Relaxed structures: bilayer GeAsSe

The layers stand free in vacuum.

One layer alone (4 As, 4 Ge and 4 Se atoms), relaxed in r2SCAN+rVV10:
12
Lattice="5.062 -0.0095 0 -0.0185 10.1936 0 0 0 25.92" pbc="T T F"
Se 2.176 3.483 14.269
Se 0.337 6.706 14.269
As 4.674 0.854 14.569
As 2.901 9.325 14.569
Ge 1.256 5.094 15.721
Ge 3.566 2.543 15.955
Ge 4.009 7.637 15.955
Ge 1.265 -0.002 16.191
As 4.665 4.23 17.343
As 2.909 5.95 17.343
Se 2.182 1.606 17.646
Se 0.331 8.583 17.646
